Relaxed structures: Fm-3m BaS(100) on R-3m RbPrSe2(10-14)

2 cells of BaS(100) on 1 of RbPrSe2(10-14), with [011] along [1-210]; the film is strained by +4.0% and −3.1% in the plane and +0.0% along its normal. The learned potential PET-MAD placed the film on the substrate, for up to three pairs of terminations. DFT then relaxed up to 6 Å on each side of the interface, with the rest of the substrate held and the rest of the film rigid, and the same atoms of each slab alone.

The interface (12 Ba, 6 Pr, 6 Rb, 12 S and 12 Se atoms), relaxed in r2SCAN+rVV10:
48
Lattice="4.3778 0 0 0 9.3979 0 0 0 50.4" pbc="T T F"
Se 0.003 1.775 7.532
Rb 2.195 8.479 7.597
Pr 2.188 3.685 7.914
Se 0 5.785 7.924
Se 2.189 3.831 10.825
Rb 0.001 1.173 10.927
Pr 4.376 5.929 10.917
Se 2.185 7.962 11.113
Se 0 5.931 13.971
Rb 2.189 3.28 14.164
Pr 2.189 7.979 14.164
Se 0 0.629 14.356
Se 2.189 7.97 17.168
Pr 0 0.62 17.36
Rb 0 5.319 17.36
Se 2.189 2.668 17.552
Se 0.001 0.632 20.361
Rb 2.189 7.353 20.51
Pr 2.191 2.68 20.571
Se 0.001 4.699 20.783
Se 2.192 2.708 23.636
Rb 0.005 0.041 23.701
Pr 0.004 4.806 23.814
Se 2.192 6.791 23.813
S 0.004 4.732 26.786
Ba 2.194 2.354 26.917
S 0.004 0.065 27.044
Ba 2.194 7.152 26.972
Ba 0.007 0.06 30.148
S 2.195 2.428 30.124
Ba 0.007 4.748 30.107
S 2.195 7.079 30.151
S 0.008 0.053 33.321
Ba 2.196 2.402 33.321
S 0.008 4.752 33.321
Ba 2.196 7.101 33.321
Ba 0.008 0.053 36.516
S 2.196 2.402 36.516
Ba 0.008 4.752 36.516
S 2.196 7.101 36.516
S 0.009 0.058 39.725
Ba 2.201 2.406 39.718
S 0.009 4.757 39.725
Ba 2.201 7.105 39.718
Ba 0.013 0.053 42.84
S 2.201 2.404 42.841
Ba 0.013 4.752 42.84
S 2.201 7.103 42.841

The slab of R-3m RbPrSe2(10-14) alone (6 Pr, 6 Rb and 12 Se atoms), relaxed in r2SCAN+rVV10:
24
Lattice="4.3778 0 0 0 9.3979 0 0 0 30.24" pbc="T T F"
Se 0.003 1.775 6.895
Rb 2.195 8.479 6.959
Pr 2.188 3.685 7.277
Se 0 5.785 7.286
Se 2.189 3.831 10.187
Rb 0.001 1.173 10.289
Pr 4.376 5.929 10.279
Se 2.185 7.962 10.475
Se 0 5.931 13.334
Rb 2.189 3.28 13.526
Pr 2.189 7.979 13.526
Se 0 0.629 13.719
Se 2.189 7.97 16.53
Pr 0 0.62 16.722
Rb 0 5.319 16.722
Se 2.189 2.668 16.915
Se 0.002 0.632 19.756
Pr 2.191 2.647 19.943
Rb 2.192 7.415 19.927
Se 0.002 4.739 20.031
Se 2.191 2.795 22.931
Pr 0.003 4.881 22.898
Rb 0.002 0.105 23.304
Se 2.191 6.787 23.3

The strained slab of Fm-3m BaS(100) alone (12 Ba and 12 S atoms), relaxed in r2SCAN+rVV10:
24
Lattice="4.3778 0 0 0 9.3979 0 0 0 30.24" pbc="T T F"
S 0.015 0.053 7.198
Ba 2.205 2.4 7.2
S 0.015 4.752 7.198
Ba 2.205 7.099 7.2
Ba 0.01 0.053 10.32
S 2.197 2.406 10.314
Ba 0.01 4.752 10.32
S 2.197 7.104 10.314
S 0.01 0.051 13.523
Ba 2.199 2.401 13.523
S 0.01 4.75 13.523
Ba 2.199 7.1 13.523
Ba 0.01 0.051 16.717
S 2.199 2.401 16.717
Ba 0.01 4.75 16.717
S 2.199 7.1 16.717
S 0.011 0.057 19.927
Ba 2.203 2.405 19.919
S 0.011 4.755 19.927
Ba 2.203 7.104 19.919
Ba 0.015 0.051 23.042
S 2.203 2.403 23.042
Ba 0.015 4.75 23.042
S 2.203 7.102 23.042
